Relaxed crystal structures

Mg3(AsO4)2 (P21/c), relaxed in r2SCAN:
{"group": "P2_1/n", "cell": {"a": 7.811, "b": 8.327, "c": 5.313, "beta": 95.55}, "sites": [["Mg", "4e", 0.6033, 0.1428, 0.1004], ["Mg", "2d", 0, 0, 0.5], ["As", "4e", 0.1947, 0.1961, 0.0436], ["O", "4e", 0.0428, 0.1475, 0.8078], ["O", "4e", 0.115, 0.1991, 0.325], ["O", "4e", 0.2587, 0.3756, 0.9313], ["O", "4e", 0.3598, 0.0655, 0.0612]]}

Ca3(AsO4)2 (C2/c), relaxed in r2SCAN:
{"group": "C2/c", "cell": {"a": 13.043, "b": 5.458, "c": 9.544, "beta": 105.98}, "sites": [["Ca", "4e", 0, 0.3198, 0.25], ["Ca", "8f", 0.298, 0.2214, 0.3567], ["As", "8f", 0.6068, 0.2688, 0.4554], ["O", "8f", 0.6607, 0.037, 0.3812], ["O", "8f", 0.6408, 0.547, 0.4049], ["O", "8f", 0.6489, 0.2354, 0.6394], ["O", "8f", 0.475, 0.2274, 0.3975]]}

Ca3(AsO4)2 (C2/c), relaxed in r2SCAN:
{"group": "C2/c", "cell": {"a": 9.597, "b": 5.386, "c": 12.977, "beta": 103.98}, "sites": [["Ca", "4e", 0, 0.2066, 0.25], ["Ca", "8f", 0.1006, 0.2495, 0.5515], ["As", "8f", 0.2007, 0.2419, 0.8581], ["O", "8f", 0.1128, 0.0289, 0.9158], ["O", "8f", 0.1199, 0.3163, 0.1044], ["O", "8f", 0.1445, 0.1787, 0.7285], ["O", "8f", 0.1569, 0.4697, 0.3911]]}

Sr2Si3O8 (P21/c), relaxed in r2SCAN:
{"group": "P2_1/c", "cell": {"a": 12.359, "b": 4.635, "c": 13.278, "beta": 99.38}, "sites": [["Sr", "4e", 0.1403, 0.6763, 0.4567], ["Sr", "4e", 0.581, 0.7226, 0.4136], ["Si", "4e", 0.9579, 0.1792, 0.3], ["Si", "4e", 0.7113, 0.1929, 0.279], ["Si", "4e", 0.6431, 0.6903, 0.1458], ["O", "4e", 0.0207, 0.3335, 0.2139], ["O", "4e", 0.9909, 0.277, 0.4146], ["O", "4e", 0.831, 0.2304, 0.2446], ["O", "4e", 0.7103, 0.2842, 0.3934], ["O", "4e", 0.6272, 0.3585, 0.1891], ["O", "4e", 0.672, 0.8572, 0.2586], ["O", "4e", 0.7358, 0.7254, 0.0754], ["O", "4e", 0.5237, 0.7664, 0.0855]]}

Sr2Si3O8 (P21/c), relaxed in PBE0:
{"group": "P2_1/c", "cell": {"a": 12.499, "b": 4.711, "c": 13.23, "beta": 99.34}, "sites": [["Sr", "4e", 0.1413, 0.6453, 0.4587], ["Sr", "4e", 0.5801, 0.7147, 0.4135], ["Si", "4e", 0.9559, 0.1865, 0.2986], ["Si", "4e", 0.7108, 0.1977, 0.278], ["Si", "4e", 0.6406, 0.6989, 0.1461], ["O", "4e", 0.0142, 0.3509, 0.2124], ["O", "4e", 0.9855, 0.2925, 0.4124], ["O", "4e", 0.8295, 0.2135, 0.2427], ["O", "4e", 0.7123, 0.2961, 0.392], ["O", "4e", 0.6296, 0.3713, 0.1895], ["O", "4e", 0.6661, 0.8716, 0.2579], ["O", "4e", 0.7312, 0.7408, 0.0749], ["O", "4e", 0.5221, 0.7665, 0.0853]]}

Sr2Si3O8 (P21/c), relaxed in r2SCAN:
{"group": "P2_1/c", "cell": {"a": 11.955, "b": 4.595, "c": 13.46, "beta": 93.19}, "sites": [["Sr", "4e", 0.0871, 0.2149, 0.1039], ["Sr", "4e", 0.3587, 0.7232, 0.0304], ["Si", "4e", 0.1398, 0.1734, 0.3848], ["Si", "4e", 0.2183, 0.6723, 0.2711], ["Si", "4e", 0.4737, 0.6654, 0.3154], ["O", "4e", 0.0173, 0.2522, 0.4182], ["O", "4e", 0.1293, 0.6643, 0.8412], ["O", "4e", 0.1751, 0.1645, 0.78], ["O", "4e", 0.2201, 0.733, 0.6586], ["O", "4e", 0.2321, 0.2085, 0.4744], ["O", "4e", 0.3399, 0.7023, 0.3331], ["O", "4e", 0.4614, 0.2454, 0.5836], ["O", "4e", 0.5007, 0.6759, 0.7103]]}

Ca2Si3O8 (P21/c), relaxed in r2SCAN:
{"group": "P2_1/c", "cell": {"a": 11.54, "b": 4.675, "c": 12.718, "beta": 91.55}, "sites": [["Ca", "4e", 0.0942, 0.1673, 0.098], ["Ca", "4e", 0.3608, 0.6592, 0.0271], ["Si", "4e", 0.1298, 0.161, 0.3799], ["Si", "4e", 0.2122, 0.666, 0.2655], ["Si", "4e", 0.4713, 0.6544, 0.3176], ["O", "4e", 0.0087, 0.262, 0.4234], ["O", "4e", 0.1122, 0.6657, 0.8312], ["O", "4e", 0.1664, 0.1663, 0.7695], ["O", "4e", 0.2302, 0.7196, 0.6505], ["O", "4e", 0.2272, 0.1787, 0.4711], ["O", "4e", 0.3318, 0.6849, 0.3387], ["O", "4e", 0.4663, 0.2372, 0.5778], ["O", "4e", 0.4993, 0.6809, 0.7072]]}

Sr2Si3O8 (P21/c), relaxed in r2SCAN:
{"group": "P2_1/c", "cell": {"a": 14.018, "b": 4.589, "c": 13.475, "beta": 121.98}, "sites": [["Sr", "4e", 0.0862, 0.2105, 0.8964], ["Sr", "4e", 0.3582, 0.7269, 0.9576], ["Si", "4e", 0.1404, 0.2024, 0.2033], ["Si", "4e", 0.2183, 0.6981, 0.1284], ["Si", "4e", 0.4742, 0.6746, 0.3023], ["O", "4e", 0.018, 0.2893, 0.1754], ["O", "4e", 0.1283, 0.6349, 0.652], ["O", "4e", 0.1756, 0.1386, 0.6161], ["O", "4e", 0.2216, 0.71, 0.5176], ["O", "4e", 0.233, 0.2265, 0.3397], ["O", "4e", 0.3402, 0.726, 0.2519], ["O", "4e", 0.4609, 0.2436, 0.5634], ["O", "4e", 0.5053, 0.6693, 0.7136]]}

Sr2Si3O8 (P21), relaxed in r2SCAN:
{"group": "P2_1", "cell": {"a": 24.499, "b": 4.535, "c": 6.643, "beta": 93.07}, "sites": [["Sr", "2a", 0.9227, 0.7503, 0.5747], ["Sr", "2a", 0.7755, 0.223, 0.3638], ["Sr", "2a", 0.6376, 0.6283, 0.1457], ["Sr", "2a", 0.5583, 0.1426, 0.6319], ["Si", "2a", 0.9854, 0.7143, 0.133], ["Si", "2a", 0.8607, 0.6571, 0.1085], ["Si", "2a", 0.8323, 0.1648, 0.8266], ["Si", "2a", 0.7077, 0.0996, 0.8504], ["Si", "2a", 0.6685, 0.6067, 0.6001], ["Si", "2a", 0.525, 0.0808, 0.1097], ["O", "2a", -0.0224, 0.9331, 0.9358], ["O", "2a", 0.9914, 0.354, 0.6631], ["O", "2a", 0.9246, 0.5771, 0.1651], ["O", "2a", 0.8585, 0.848, 0.8993], ["O", "2a", 0.864, 0.2816, 0.642], ["O", "2a", 0.8307, 0.3492, 0.0383], ["O", "2a", 0.8343, 0.78, 0.3028], ["O", "2a", 0.7678, 0.119, 0.7527], ["O", "2a", 0.6659, 0.261, 0.6824], ["O", "2a", 0.6857, 0.7605, 0.8222], ["O", "2a", 0.7065, 0.198, 0.0772], ["O", "2a", 0.7124, 0.6502, 0.4343], ["O", "2a", 0.6076, 0.6778, 0.5143], ["O", "2a", 0.5873, 0.1434, 0.0618], ["O", "2a", 0.502, 0.1635, 0.3221], ["O", "2a", 0.485, 0.2192, 0.9214]]}
